Relaxed crystal structures

YNbSi (P4/nmm), relaxed in r2SCAN:
{"group": "P4/nmm", "origin": 2, "cell": {"a": 3.997, "c": 7.833}, "sites": [["Y", "2c", 0.25, 0.25, 0.3532], ["Nb", "2a", 0.75, 0.25, 0], ["Si", "2c", 0.25, 0.25, 0.7641]]}

Th2Si3 (Imm2), relaxed in r2SCAN:
{"group": "Imm2", "cell": {"a": 4.006, "b": 4.198, "c": 13.947}, "sites": [["Th", "2a", 0, 0, 0], ["Th", "2b", 0, 0.5, 0.2529], ["Si", "2a", 0, 0, 0.4183], ["Si", "2a", 0, 0, 0.5866], ["Si", "2b", 0, 0.5, 0.8268]]}

Th2Si3 (P6/mmm), relaxed in r2SCAN:
{"group": "P6/mmm", "cell": {"a": 7.955, "c": 4.242}, "sites": [["Th", "1a", 0, 0, 0], ["Th", "3f", 0.5, 0, 0], ["Si", "6m", 0.1731, 0.3462, 0.5]]}
